Relaxed point defects in ZrSe6In4 (P-3m1)

Each is one defect in a periodic cell, named by the atoms that it adds and removes. Nearby atoms may have rearranged, and its site needn't be the most stable one. Unless it was free, the lattice is the bulk crystal's, which may come from another functional.

In in place of one Se atom (In29Se41Zr7, charge -1), relaxed in r2SCAN+rVV10:
77
Lattice="7.8835 6.8273 0 9.8544 -3.4136 0 -3.9417 0 -23.1877" pbc="T T T"
Se 1.978 -1.135 -21.705
Se 5.925 -1.137 -21.705
Se 0.006 2.277 -21.705
Se 3.952 2.274 -21.708
Se 7.895 2.273 -21.704
Se 11.84 2.277 -21.701
Se 5.925 5.695 -21.7
Se 3.968 -2.225 -18.572
Se 1.957 1.107 -18.648
Se 5.93 1.12 -18.607
Se 9.859 1.157 -18.615
Se 3.977 4.589 -18.559
Se 7.84 4.561 -18.541
Se 7.869 -2.291 -18.34
In 3.927 2.258 -17.355
In 1.96 -1.144 -17.274
In 7.881 2.26 -17.279
In 11.829 2.303 -17.303
In 0.094 2.32 -17.231
In 5.865 -1.078 -17.114
In 5.914 5.626 -17.05
In 3.883 2.258 -14.585
In 1.898 -1.153 -14.489
In 7.904 2.194 -14.498
In 11.859 2.381 -14.528
In 10.015 -1.062 -14.443
In 5.842 -0.967 -14.302
In 5.913 5.499 -14.223
Se 9.939 1.226 -13.173
Se 3.765 4.441 -13.157
In 7.927 -2.27 -13.144
Se 2.058 1.076 -13.132
Se 5.848 1.353 -13.111
Se 7.978 4.387 -13.093
Se 11.741 4.595 -13.138
Se 5.945 -1.176 -10.069
Se 9.816 -1.176 -10.072
Se 11.824 2.252 -10.051
Se 5.916 5.695 -10.059
Se 1.976 -1.159 -10.041
Se 3.939 2.252 -10.039
Se 7.873 2.252 -10.044
In 7.88 -2.293 -8.68
In 1.957 1.124 -8.744
In 5.908 1.107 -8.737
In 9.846 1.116 -8.75
In 3.945 4.539 -8.745
In 7.88 4.537 -8.74
In 11.837 4.532 -8.747
In 1.953 1.132 -5.958
In 5.912 1.118 -5.952
In 9.851 1.12 -5.962
In 13.805 1.132 -5.961
In 7.877 4.541 -5.955
In 11.828 4.547 -5.961
In 7.881 -2.288 -5.899
Se 3.935 2.262 -4.656
Se 11.825 2.261 -4.657
Se 9.853 5.677 -4.65
Se 5.899 -1.15 -4.617
Se 9.861 -1.143 -4.617
Se 7.886 2.26 -4.646
Se 5.915 5.662 -4.618
Se 7.891 -2.274 -1.52
Se 1.978 1.141 -1.525
Se 5.921 1.146 -1.522
Se 9.861 1.149 -1.522
Se 13.802 1.147 -1.525
Se 7.89 4.557 -1.521
Se 11.833 4.553 -1.519
Zr 0.013 0.002 -0.011
Zr 3.951 0 -0.017
Zr 7.895 0 -0.019
Zr 11.833 0.002 -0.017
Zr 5.916 3.418 -0.012
Zr 9.861 3.42 -0.007
Zr 13.804 3.414 -0.004

In in place of one Se atom (In29Se41Zr7, charge +2, atomic moments summing to 0.6 μB), relaxed in r2SCAN+rVV10:
77
Lattice="7.8835 6.8273 0 9.8544 -3.4136 0 -3.9417 0 -23.1877" pbc="T T T"
Se 1.967 -1.147 -21.7
Se 5.9 -1.144 -21.704
Se 0.001 2.272 -21.709
Se 3.935 2.267 -21.699
Se 7.878 2.268 -21.699
Se 11.82 2.27 -21.702
Se 5.907 5.675 -21.707
Se 7.889 -2.265 -18.823
Se 3.911 -2.307 -18.639
Se 2.014 1.131 -18.638
Se 5.909 1.212 -18.611
Se 9.82 1.202 -18.632
Se 3.894 4.548 -18.621
Se 7.933 4.564 -18.594
In 5.94 -1.146 -17.508
In -0.026 2.273 -17.498
In 5.905 5.743 -17.483
In 2.013 -1.118 -17.273
In 3.928 2.293 -17.274
In 11.799 2.268 -17.283
In 7.874 2.303 -17.25
In 6.093 -1.232 -14.698
In 9.645 -1.21 -14.695
In 5.948 5.87 -14.661
In 2.071 -1.098 -14.488
In 11.797 2.209 -14.5
In 3.906 2.309 -14.487
In 7.819 2.321 -14.462
Se 5.872 0.999 -13.246
Se 9.77 1.019 -13.228
Se 1.798 1.224 -13.239
Se 11.988 4.532 -13.247
Se 4.041 4.653 -13.221
Se 7.872 4.685 -13.229
In 7.882 -2.34 -11.867
Se 2.022 -1.166 -10.075
Se 11.817 2.234 -10.083
Se 3.948 2.252 -10.074
Se 7.882 2.288 -10.085
Se 5.999 -1.187 -9.909
Se 9.805 -1.207 -9.917
Se 5.92 5.726 -9.888
In 2.041 1.072 -8.697
In 5.935 1.203 -8.703
In 9.828 1.176 -8.716
In 3.87 4.497 -8.696
In 7.974 4.53 -8.695
In 11.809 4.473 -8.702
In 7.898 -2.291 -8.393
In 1.982 1.121 -5.906
In 5.927 1.135 -5.91
In 9.861 1.129 -5.92
In 13.797 1.13 -5.909
In 7.899 4.54 -5.901
In 11.829 4.54 -5.91
In 7.898 -2.288 -5.645
Se 5.858 -1.115 -4.552
Se 3.952 2.263 -4.619
Se 7.9 2.258 -4.608
Se 11.83 2.262 -4.614
Se 9.862 5.676 -4.602
Se 9.933 -1.111 -4.547
Se 5.919 5.599 -4.546
Se 7.883 -2.273 -1.513
Se 1.974 1.138 -1.508
Se 5.913 1.143 -1.509
Se 9.853 1.138 -1.51
Se 13.794 1.138 -1.506
Se 11.823 4.549 -1.507
Se 7.89 4.553 -1.511
Zr 3.942 -0.005 -0.015
Zr 7.876 0.002 -0.012
Zr 11.82 -0.002 -0.014
Zr 5.915 3.417 -0.015
Zr 9.853 3.404 -0.013
Zr 13.793 3.411 -0.012
Zr 7.881 6.823 -0.015

Zr in place of one In atom (In27Se42Zr8, charge +1), relaxed in r2SCAN+rVV10:
77
Lattice="7.8835 6.8273 0 9.8544 -3.4136 0 -3.9417 0 -23.1877" pbc="T T T"
Zr -0.029 -0.003 -23.127
Zr 3.883 0.033 -23.084
Zr 7.949 0.044 -23.091
Zr 1.986 3.408 -23.084
Zr 5.938 3.374 -23.127
Zr 9.87 3.441 -23.125
Zr 3.952 6.757 -23.076
Se 1.951 -1.143 -21.61
Se 0.009 2.265 -21.609
Se 3.952 2.276 -21.589
Se 7.902 2.283 -21.598
Se 11.819 2.259 -21.602
Se 5.929 5.656 -21.607
Se 5.919 -1.149 -21.45
Se 1.97 1.179 -18.652
Se 3.913 4.594 -18.653
Se 3.688 -2.356 -18.606
Zr 5.914 -1.142 -18.6
Se -1.75 1.013 -18.595
Se 9.862 1.143 -18.641
Se 5.916 1.383 -18.561
Se 7.889 4.551 -18.635
In 1.835 -1.012 -17.225
In 11.83 2.201 -17.215
In 0.095 2.369 -17.216
In 3.816 2.357 -17.229
In 8.044 2.356 -17.206
In 5.9 5.532 -17.233
In 5.889 -1.147 -15.392
In 1.947 -1.124 -14.452
In 3.912 2.289 -14.452
In 5.922 5.693 -14.463
In 9.845 -1.107 -14.438
In 7.887 2.296 -14.433
In 11.827 2.289 -14.434
Se 7.664 -2.152 -13.519
Se 4.127 -2.129 -13.499
Se 5.895 0.919 -13.527
Se 3.959 4.558 -13.156
Se 1.94 1.154 -13.143
Se 9.861 1.171 -13.127
Se 7.876 4.571 -13.127
Se 1.986 -1.16 -10.004
Se 5.92 -1.152 -10.021
Se 9.853 -1.158 -10.009
Se 3.957 2.256 -10.006
Se 7.881 2.256 -10.006
Se 11.833 2.268 -10.004
Se 5.919 5.683 -10.006
In 7.879 -2.28 -8.687
In 1.977 1.126 -8.696
In 5.918 1.114 -8.683
In 9.858 1.126 -8.695
In 3.949 4.54 -8.693
In 7.887 4.541 -8.693
In 11.845 4.547 -8.684
In 7.89 -2.287 -5.896
In 1.978 1.128 -5.903
In 5.919 1.128 -5.892
In 9.86 1.126 -5.903
In 13.804 1.127 -5.899
In 7.892 4.541 -5.9
In 11.833 4.542 -5.893
Se 5.922 -1.153 -4.57
Se 9.865 -1.152 -4.578
Se 3.945 2.262 -4.574
Se 7.893 2.262 -4.574
Se 11.832 2.257 -4.578
Se 5.922 5.673 -4.574
Se 9.859 5.678 -4.576
Se 7.936 -2.248 -1.358
Se 5.927 1.141 -1.406
Se 9.863 1.088 -1.378
Se 13.81 1.135 -1.404
Se 1.937 1.161 -1.367
Se 11.834 4.549 -1.428
Se 7.902 4.552 -1.403

Zr in place of one Se atom (In28Se41Zr8, charge +2), loosely relaxed in r2SCAN+rVV10:
77
Lattice="7.8835 6.8273 0 9.8544 -3.4136 0 -3.9417 0 -23.1877" pbc="T T T"
Zr 9.908 3.458 -23.151
Zr 5.948 -3.292 -23.07
Zr 3.852 0.013 -23.149
Zr 5.944 3.385 -23.113
Se 1.951 -1.116 -21.635
Se 5.886 -0.993 -21.566
Se 3.925 2.35 -21.636
Se 7.91 2.271 -21.641
Se 11.844 2.308 -21.626
Se -0.131 2.236 -21.533
Se 5.975 5.703 -21.548
Zr -2.095 1.16 -20.344
Se 4.105 -2.358 -18.603
Se 5.893 0.969 -18.555
Se 9.769 1.01 -18.616
Se 1.842 1.166 -18.622
Se 4.008 4.593 -18.621
Se 7.915 4.633 -18.607
In 5.946 5.999 -17.378
In 2.089 -1.134 -17.332
In -0.261 2.114 -17.29
In 11.798 2.163 -17.31
In 3.902 2.276 -17.322
In 7.836 2.299 -17.339
In 6.117 -1.313 -17.187
In 7.877 2.28 -14.563
In 5.918 5.75 -14.556
In 9.786 -1.196 -14.475
In 2.019 -1.14 -14.549
In 11.808 2.231 -14.531
In 3.925 2.276 -14.541
In 5.973 -1.21 -14.378
Se 5.904 1.147 -13.255
Se 3.968 4.557 -13.263
Se 7.89 4.568 -13.295
Se 1.969 1.134 -13.239
Se 9.822 1.118 -13.244
Se 11.812 4.502 -13.208
Se 7.907 -2.327 -13.058
Se 1.971 -1.151 -10.003
Se 5.915 -1.146 -9.995
Se 9.859 -1.147 -9.991
Se 3.946 2.264 -10.008
Se 7.888 2.266 -10.011
Se 11.828 2.262 -10.004
Se 5.915 5.673 -9.989
In 7.886 -2.284 -8.679
In 1.979 1.129 -8.687
In 5.918 1.138 -8.688
In 9.855 1.137 -8.686
In 3.939 4.54 -8.683
In 7.887 4.539 -8.681
In 11.824 4.542 -8.688
In 7.878 -2.28 -5.889
In 1.971 1.134 -5.898
In 5.909 1.136 -5.898
In 9.852 1.136 -5.896
In 13.791 1.133 -5.894
In 7.88 4.544 -5.891
In 11.821 4.548 -5.898
Se 5.906 -1.142 -4.571
Se 9.856 -1.144 -4.576
Se 3.939 2.269 -4.571
Se 7.881 2.264 -4.567
Se 11.822 2.27 -4.566
Se 5.907 5.679 -4.569
Se 9.852 5.682 -4.574
Se 7.871 -2.237 -1.463
Se 9.804 1.152 -1.453
Se 13.834 1.16 -1.464
Se 7.906 4.605 -1.453
Se 11.778 4.576 -1.454
Se 1.954 1.166 -1.443
Se 5.895 1.211 -1.435
Zr 3.981 -0.01 -0.077
Zr 11.839 0.156 -0.087
Zr 6.09 3.565 -0.013

Zr in place of one Se atom (In28Se41Zr8, charge +4), relaxed in r2SCAN+rVV10:
77
Lattice="7.8835 6.8273 0 9.8544 -3.4136 0 -3.9417 0 -23.1877" pbc="T T T"
Se 1.972 -1.186 -21.704
Se 5.913 -1.187 -21.703
Se 0.006 2.228 -21.709
Se 3.94 2.231 -21.697
Se 7.881 2.226 -21.696
Se 11.83 2.23 -21.702
Se 5.913 5.637 -21.705
Se -1.934 1.068 -18.719
Se 3.993 -2.375 -18.555
Se 5.905 1.012 -18.551
Se 9.88 1.01 -18.6
Se 1.989 1.051 -18.552
Se 3.978 4.447 -18.553
Se 7.969 4.504 -18.562
In 7.905 2.184 -17.396
In 5.959 5.673 -17.384
In 6.003 -1.287 -17.285
In -0.021 2.148 -17.292
In 3.96 2.168 -17.277
In 11.823 2.157 -17.326
In 2.062 -1.213 -17.233
In 7.89 2.33 -14.608
In 6.364 -1.518 -14.486
In 9.487 -1.504 -14.494
In 3.726 2.319 -14.491
In 11.974 2.258 -14.524
In 6.007 5.716 -14.527
In 2.139 -1.186 -14.448
Se 5.961 0.936 -13.269
Se 9.783 0.945 -13.212
Se 7.958 4.538 -13.16
Se 1.803 1.11 -13.137
Se 4.05 4.548 -13.111
Se 12.045 4.474 -13.145
Zr 7.848 0.28 -11.529
Se 1.953 -1.101 -10.127
Se 5.962 -1.089 -10.093
Se 9.718 -1.096 -10.068
Se 3.928 2.31 -10.111
Se 11.785 2.295 -10.1
Se 5.894 5.771 -10.098
Se 7.841 2.335 -9.982
In 3.932 4.596 -8.759
In 2.034 1.141 -8.735
In 11.698 4.523 -8.717
In 7.819 -2.305 -8.577
In 5.771 1.178 -8.61
In 9.924 1.177 -8.615
In 7.853 4.834 -8.643
In 13.772 1.174 -5.968
In 1.902 1.183 -5.92
In 11.813 4.596 -5.907
In 7.835 -2.255 -5.781
In 5.866 1.154 -5.801
In 9.813 1.159 -5.814
In 7.843 4.584 -5.845
Se 9.832 -1.12 -4.562
Se 3.866 2.328 -4.641
Se 7.844 2.311 -4.578
Se 11.82 2.312 -4.642
Se 5.853 5.678 -4.579
Se 9.838 5.733 -4.636
Se 5.85 -1.121 -4.544
Se 7.888 -2.311 -1.516
Se 1.978 1.101 -1.526
Se 5.92 1.102 -1.518
Se 9.862 1.101 -1.523
Se 13.799 1.1 -1.522
Se 7.894 4.516 -1.525
Se 11.83 4.511 -1.52
Zr 3.944 -0.046 -0.017
Zr 7.889 -0.039 -0.007
Zr 11.829 -0.046 -0.015
Zr 5.917 3.377 -0.016
Zr 9.857 3.369 -0.013
Zr 13.798 3.367 -0.01
Zr 7.89 6.785 -0.016

Zr in place of one Se atom (In28Se41Zr8, charge +1, atomic moments summing to 0.6 μB), loosely relaxed in r2SCAN+rVV10:
77
Lattice="7.8835 6.8273 0 9.8544 -3.4136 0 -3.9417 0 -23.1877" pbc="T T T"
Zr 2.158 3.549 -23.155
Zr 3.877 0.016 -23.101
Zr 5.928 3.403 -23.065
Zr 9.905 3.46 -23.114
Zr 5.924 -3.314 -23.024
Se 1.966 -1.121 -21.602
Se 3.927 2.33 -21.583
Se 7.908 2.29 -21.62
Se 11.834 2.297 -21.583
Se 5.91 -1.016 -21.509
Se -0.12 2.252 -21.49
Se 5.967 5.705 -21.514
Zr -2.064 1.149 -20.206
Se 4.132 -2.338 -18.608
Se 9.77 1.042 -18.613
Se 5.832 1.102 -18.603
Se 1.786 1.166 -18.618
Se 3.961 4.553 -18.631
Se 7.99 4.555 -18.641
In 5.988 5.978 -17.563
In 6.234 -1.223 -17.364
In 2.1 -1.135 -17.346
In -0.334 2.139 -17.317
In 11.8 2.193 -17.318
In 3.848 2.277 -17.307
In 7.818 2.29 -17.329
In 5.928 5.748 -14.719
In 5.972 -1.196 -14.553
In 2.017 -1.15 -14.567
In 7.864 2.269 -14.558
In 9.779 -1.194 -14.513
In 11.808 2.231 -14.544
In 3.914 2.257 -14.538
Se 5.896 1.104 -13.274
Se 11.849 4.525 -13.262
Se 4.005 4.571 -13.325
Se 7.861 4.582 -13.338
Se 7.866 -2.346 -13.165
Se 1.943 1.125 -13.245
Se 9.826 1.113 -13.25
Se 1.974 -1.153 -9.999
Se 5.917 -1.151 -9.992
Se 9.856 -1.151 -9.991
Se 3.947 2.263 -10.002
Se 7.888 2.264 -10.004
Se 11.829 2.261 -10.001
Se 5.917 5.675 -9.989
In 7.886 -2.285 -8.673
In 1.977 1.127 -8.683
In 5.918 1.132 -8.684
In 9.856 1.132 -8.683
In 3.943 4.541 -8.682
In 7.886 4.54 -8.68
In 11.826 4.54 -8.683
In 7.88 -2.283 -5.883
In 1.969 1.132 -5.893
In 5.909 1.134 -5.894
In 9.854 1.131 -5.892
In 13.793 1.132 -5.892
In 7.879 4.544 -5.891
In 11.822 4.544 -5.893
Se 5.908 -1.144 -4.567
Se 9.856 -1.147 -4.568
Se 3.939 2.267 -4.568
Se 7.882 2.263 -4.567
Se 11.825 2.266 -4.564
Se 5.909 5.676 -4.565
Se 9.852 5.679 -4.571
Se 7.881 -2.233 -1.429
Se 1.948 1.155 -1.388
Se 5.902 1.199 -1.384
Se 9.812 1.154 -1.414
Se 13.837 1.151 -1.412
Se 7.904 4.611 -1.432
Se 11.775 4.577 -1.403
Zr 3.973 0.001 0.001
Zr 11.831 0.141 -0.032

Se in place of one In atom (In27Se43Zr7, charge +1), relaxed in r2SCAN+rVV10:
77
Lattice="7.8835 6.8273 0 9.8544 -3.4136 0 -3.9417 0 -23.1877" pbc="T T T"
Se 1.978 -1.136 -21.714
Se 5.908 -1.131 -21.72
Se -0.016 2.279 -21.707
Se 3.931 2.277 -21.726
Se 7.875 2.28 -21.734
Se 11.821 2.294 -21.705
Se 5.909 5.704 -21.703
Se 5.846 1.087 -18.718
Se 9.833 1.142 -18.715
Se 1.835 1.166 -18.62
Se 8.057 4.537 -18.644
Se 3.945 4.567 -18.649
Se 7.65 -2.171 -18.304
Se 4.208 -2.086 -18.299
In 3.978 2.207 -17.427
In 7.756 2.174 -17.441
In 11.791 2.232 -17.367
In 5.998 5.569 -17.388
In 1.96 -1.031 -17.198
In 0.006 2.406 -17.223
Se 5.94 -1.926 -16.666
In 3.891 2.234 -14.629
In 11.81 2.232 -14.592
In 7.921 2.257 -14.649
In 5.867 5.608 -14.62
In 9.873 -1.049 -14.452
In 1.907 -1.06 -14.443
Se 3.906 4.534 -13.271
Se 7.833 4.521 -13.25
Se 9.819 1.206 -13.163
Se 8.062 -2.425 -13.139
Se 1.983 1.194 -13.142
Se 5.915 1.401 -13.12
Se 11.613 4.418 -13.092
In 5.901 -1.118 -12.802
Se 1.957 -1.132 -10.06
Se 9.873 -1.145 -10.052
Se 11.831 2.238 -10.055
Se 3.938 2.272 -10.05
Se 7.913 2.267 -10.059
Se 5.909 5.652 -10.074
Se 5.92 -1.151 -9.997
In 7.962 -2.343 -8.73
In 1.984 1.135 -8.71
In 9.858 1.119 -8.71
In 5.926 1.22 -8.726
In 3.946 4.549 -8.716
In 7.882 4.543 -8.734
In 11.748 4.498 -8.738
In 11.827 4.542 -5.951
In 7.893 -2.285 -5.94
In 1.976 1.133 -5.932
In 5.917 1.128 -5.939
In 9.86 1.126 -5.933
In 13.807 1.126 -5.938
In 7.891 4.545 -5.949
Se 5.914 -1.155 -4.653
Se 9.858 -1.154 -4.626
Se 3.951 2.262 -4.63
Se 7.887 2.266 -4.64
Se 11.835 2.266 -4.64
Se 5.926 5.68 -4.637
Se 9.863 5.675 -4.64
Se 7.888 -2.263 -1.538
Se 1.976 1.147 -1.534
Se 5.911 1.157 -1.523
Se 9.858 1.162 -1.535
Se 13.797 1.151 -1.533
Se 7.877 4.571 -1.525
Se 11.825 4.57 -1.524
Zr 9.855 -3.394 -0.028
Zr 3.943 0.012 -0.026
Zr 7.887 0.008 -0.041
Zr 11.822 0.009 -0.036
Zr 5.912 3.43 -0.02
Zr 9.842 3.426 -0.027
Zr 13.791 3.42 -0.039

Se in place of one In atom (In27Se43Zr7, charge -1), loosely relaxed in r2SCAN+rVV10:
77
Lattice="7.8835 6.8273 0 9.8544 -3.4136 0 -3.9417 0 -23.1877" pbc="T T T"
Zr 2.017 3.398 -23.167
Zr 9.889 3.394 -23.183
Se 2.016 -1.156 -21.706
Se 5.948 -1.159 -21.716
Se 0.032 2.248 -21.728
Se 7.916 2.25 -21.709
Se 3.986 2.253 -21.699
Se 11.869 2.27 -21.69
Se 5.954 5.669 -21.728
Se -1.808 1.09 -18.97
Se 5.908 1.135 -18.694
Se 9.918 1.216 -18.654
Se 2.036 1.154 -18.581
Se 8.142 4.533 -18.588
Se 3.964 4.628 -18.553
Se 4.363 -1.984 -18.102
In -0.093 2.264 -17.494
In 6.066 5.825 -17.495
In 7.81 2.198 -17.397
In 4.067 2.268 -17.361
In 11.835 2.327 -17.256
In 2.037 -1.035 -17.142
Se 6.026 -1.805 -16.413
In 9.714 -1.093 -14.681
In 5.842 5.747 -14.701
In 3.83 2.328 -14.587
In 7.784 2.273 -14.603
In 11.684 2.311 -14.489
In 1.826 -1.098 -14.385
In 5.61 -1.153 -13.958
Se 3.89 4.633 -13.29
Se 7.852 -2.28 -13.203
Se 9.708 1.114 -13.224
Se 1.829 1.253 -13.228
Se 7.701 4.539 -13.22
Se 5.789 1.282 -13.129
Se 11.499 4.455 -12.91
Se 5.9 -1.16 -10
Se 9.835 -1.163 -10.014
Se 1.942 -1.145 -9.983
Se 11.811 2.234 -9.994
Se 3.921 2.253 -10.007
Se 7.873 2.255 -10.011
Se 5.892 5.664 -10.017
In 7.874 -2.303 -8.697
In 1.95 1.137 -8.681
In 5.899 1.128 -8.699
In 9.83 1.108 -8.691
In 3.934 4.527 -8.685
In 7.853 4.531 -8.691
In 11.803 4.526 -8.701
In 7.878 -2.301 -5.914
In 1.964 1.12 -5.902
In 5.905 1.119 -5.915
In 9.846 1.116 -5.912
In 13.793 1.116 -5.906
In 7.872 4.53 -5.91
In 11.816 4.528 -5.919
Se 5.904 -1.165 -4.606
Se 9.845 -1.162 -4.593
Se 3.939 2.251 -4.59
Se 7.876 2.251 -4.597
Se 11.82 2.251 -4.598
Se 5.907 5.667 -4.589
Se 9.848 5.661 -4.599
Se 7.922 -2.288 -1.517
Se 2.017 1.127 -1.53
Se 5.961 1.136 -1.511
Se 9.895 1.128 -1.532
Se 13.846 1.13 -1.508
Se 7.923 4.54 -1.518
Se 11.872 4.531 -1.519
Zr 0.048 -0.014 -0.024
Zr 3.99 -0.021 -0.034
Zr 7.938 -0.019 -0.014
Zr 11.868 -0.007 -0.023
Zr 9.885 3.397 -0.007

Se in place of one Zr atom (In28Se43Zr6, charge -2), relaxed in r2SCAN+rVV10:
77
Lattice="7.8835 6.8273 0 9.8544 -3.4136 0 -3.9417 0 -23.1877" pbc="T T T"
Zr 4.012 -0.048 -23.151
Zr 0.075 0.169 -23.176
Zr 7.806 0.12 -23.083
Se 4.356 6.334 -22.725
Se 1.988 -1.121 -21.66
Se 11.88 2.199 -21.745
Se 0.03 2.341 -21.657
Se 3.904 2.387 -21.72
Se 7.91 2.419 -21.705
Se 5.896 -0.796 -21.554
Se 6.168 5.597 -21.393
Se 3.936 -2.221 -18.657
Se 5.9 1.22 -18.653
Se 9.845 1.205 -18.654
Se 7.877 -2.209 -18.633
Se 1.972 1.201 -18.649
Se 3.926 4.616 -18.623
Se 7.884 4.61 -18.603
In 5.897 -1.066 -17.36
In 0.006 2.34 -17.35
In 1.987 -1.071 -17.339
In 3.936 2.332 -17.331
In 7.873 2.314 -17.331
In 11.805 2.339 -17.338
In 5.9 5.754 -17.327
In 1.965 -1.089 -14.552
In 5.898 -1.084 -14.567
In 9.847 -1.083 -14.561
In 11.814 2.324 -14.551
In 3.929 2.326 -14.547
In 7.876 2.322 -14.544
In 5.9 5.738 -14.545
Se 7.871 -2.213 -13.234
Se 1.954 1.191 -13.223
Se 5.899 1.188 -13.22
Se 9.847 1.189 -13.216
Se 3.928 4.605 -13.217
Se 7.875 4.607 -13.222
Se 11.818 4.606 -13.224
Se 1.966 -1.221 -9.961
Se 5.915 -1.23 -9.981
Se 9.848 -1.229 -9.985
Se 3.931 2.202 -9.985
Se 7.883 2.199 -9.966
Se 11.834 2.203 -9.983
Se 5.919 5.609 -9.95
In 5.897 1.055 -8.659
In 9.865 1.053 -8.66
In 7.883 -2.344 -8.625
In 1.966 1.067 -8.641
In 3.936 4.474 -8.637
In 7.885 4.469 -8.613
In 11.826 4.476 -8.637
In 5.901 1.039 -5.876
In 9.847 1.03 -5.879
In 7.886 -2.347 -5.833
In 1.967 1.059 -5.85
In 13.781 1.062 -5.847
In 7.875 4.464 -5.82
In 11.813 4.476 -5.847
Se 3.943 2.19 -4.553
Se 7.879 2.152 -4.578
Se 11.802 2.19 -4.561
Se 5.902 -1.225 -4.546
Se 9.865 -1.224 -4.529
Se 5.896 5.612 -4.546
Se 9.85 5.615 -4.54
Se 7.715 4.089 -1.879
Se 5.886 1.059 -1.552
Se 7.858 -2.203 -1.45
Se 9.853 1.194 -1.463
Se 13.737 1.189 -1.521
Se 11.747 4.641 -1.465
Se 1.974 1.139 -1.307
Zr 5.938 3.401 -0.168
Zr 13.842 3.489 -0.093
Zr 9.662 3.638 -0.068

Se in place of one Zr atom (In28Se43Zr6, charge -1, atomic moments summing to 0.7 μB), loosely relaxed in r2SCAN+rVV10:
77
Lattice="7.8835 6.8273 0 9.8544 -3.4136 0 -3.9417 0 -23.1877" pbc="T T T"
Zr 1.969 3.4 -23.157
Zr 5.937 3.38 -23.185
Zr 9.826 3.369 -23.175
Se 3.962 6.802 -23.17
Se 5.919 -1.179 -21.728
Se 1.964 -1.144 -21.678
Se 7.87 2.248 -21.659
Se 11.773 2.228 -21.702
Se -0.005 2.258 -21.669
Se 3.958 2.252 -21.672
Se 5.901 5.7 -21.745
Se 3.935 -2.229 -18.613
Se 7.876 -2.227 -18.609
Se 1.964 1.183 -18.608
Se 5.904 1.172 -18.618
Se 9.855 1.183 -18.619
Se 3.936 4.598 -18.615
Se 7.87 4.601 -18.617
In 1.964 -1.098 -17.307
In 5.905 -1.1 -17.3
In -0.005 2.32 -17.305
In 3.939 2.318 -17.31
In 7.878 2.314 -17.321
In 11.823 2.32 -17.309
In 5.903 5.735 -17.305
In 1.962 -1.096 -14.521
In 5.904 -1.098 -14.515
In 9.844 -1.092 -14.52
In 3.935 2.319 -14.526
In 7.877 2.319 -14.532
In 11.819 2.314 -14.523
In 5.903 5.729 -14.519
Se 7.876 -2.232 -13.195
Se 1.962 1.186 -13.201
Se 5.906 1.187 -13.202
Se 9.842 1.188 -13.199
Se 3.932 4.595 -13.195
Se 7.874 4.596 -13.199
Se 11.814 4.594 -13.197
Se 1.974 -1.183 -9.979
Se 5.913 -1.186 -9.976
Se 9.853 -1.187 -9.979
Se 3.945 2.222 -9.977
Se 7.882 2.223 -9.974
Se 11.823 2.224 -9.974
Se 5.909 5.641 -9.98
In 7.882 -2.321 -8.654
In 1.968 1.096 -8.653
In 3.94 4.502 -8.655
In 7.883 4.509 -8.662
In 11.824 4.507 -8.655
In 5.911 1.091 -8.645
In 9.851 1.089 -8.649
In 7.887 -2.326 -5.869
In 1.967 1.088 -5.866
In 5.912 1.093 -5.857
In 9.852 1.09 -5.864
In 13.795 1.088 -5.869
In 7.885 4.508 -5.876
In 11.824 4.506 -5.869
Se 5.918 -1.193 -4.561
Se 9.854 -1.189 -4.559
Se 3.935 2.225 -4.558
Se 7.885 2.234 -4.559
Se 11.826 2.225 -4.567
Se 5.915 5.635 -4.566
Se 9.854 5.636 -4.563
Se 5.946 1.147 -1.524
Se 9.854 1.13 -1.507
Se 13.815 1.13 -1.509
Se 2.046 1.167 -1.479
Se 11.838 4.534 -1.503
Se 7.895 -2.304 -1.44
Se 7.895 4.57 -1.444
Zr 3.995 0.017 -0.023
Zr 7.876 -0.026 0.001
Zr 11.858 -0.024 -0.015

Se in place of one Zr atom (In28Se43Zr6, charge -3, atomic moments summing to 0.6 μB), relaxed in r2SCAN+rVV10:
77
Lattice="7.8835 6.8273 0 9.8544 -3.4136 0 -3.9417 0 -23.1877" pbc="T T T"
Zr 7.734 0.078 -23.177
Zr 1.865 3.414 -23.109
Se 4.995 6.2 -23.076
Se 1.934 -1.122 -21.716
Se 5.874 -0.937 -21.679
Se -0.151 2.203 -21.694
Se 7.849 2.32 -21.72
Se 3.888 2.356 -21.691
Se 11.655 2.164 -21.627
Se 6.306 5.434 -21.261
Se 3.962 -2.263 -18.73
Se 7.9 -2.266 -18.686
Se 1.989 1.144 -18.705
Se 9.862 1.138 -18.724
Se 5.932 1.159 -18.731
Se 3.954 4.567 -18.687
Se 7.93 4.538 -18.61
In 2.036 -1.118 -17.385
In 5.922 -1.117 -17.425
In 7.903 2.224 -17.374
In 0.025 2.286 -17.404
In 3.968 2.277 -17.413
In 11.822 2.29 -17.426
In 5.924 5.697 -17.386
In 2.006 -1.13 -14.599
In 5.929 -1.132 -14.624
In 9.884 -1.135 -14.609
In 3.966 2.276 -14.618
In 7.905 2.26 -14.588
In 11.841 2.28 -14.627
In 5.935 5.693 -14.601
Se 7.901 -2.26 -13.275
Se 1.996 1.15 -13.261
Se 5.921 1.137 -13.258
Se 9.889 1.141 -13.259
Se 3.954 4.559 -13.279
Se 7.91 4.558 -13.272
Se 11.855 4.551 -13.268
Se 5.89 -1.154 -9.921
Se 9.833 -1.151 -9.902
Se 1.947 -1.136 -9.889
Se 3.909 2.269 -9.906
Se 7.862 2.277 -9.913
Se 11.8 2.275 -9.915
Se 5.899 5.689 -9.905
In 7.854 -2.272 -8.554
In 5.889 1.129 -8.579
In 9.83 1.136 -8.572
In 7.858 4.548 -8.553
In 3.917 4.557 -8.573
In 11.805 4.551 -8.561
In 1.945 1.144 -8.541
In 7.837 -2.265 -5.761
In 5.873 1.135 -5.79
In 9.813 1.13 -5.784
In 13.771 1.143 -5.784
In 7.842 4.552 -5.758
In 11.79 4.556 -5.768
In 1.943 1.15 -5.745
Se 5.871 -1.133 -4.464
Se 9.814 -1.138 -4.471
Se 3.927 2.287 -4.473
Se 7.846 2.261 -4.486
Se 11.791 2.267 -4.494
Se 5.873 5.697 -4.475
Se 9.816 5.686 -4.471
Se 2.166 1.451 -1.741
Se 7.709 4.185 -1.693
Se 7.779 -2.206 -1.502
Se 5.822 1.144 -1.472
Se 9.794 1.186 -1.525
Se 13.788 1.188 -1.524
Se 11.795 4.531 -1.52
Zr 3.726 0 -0.094
Zr 7.831 -0.091 -0.004
Zr 13.901 3.376 -0.001
Zr 9.773 3.538 -0.049
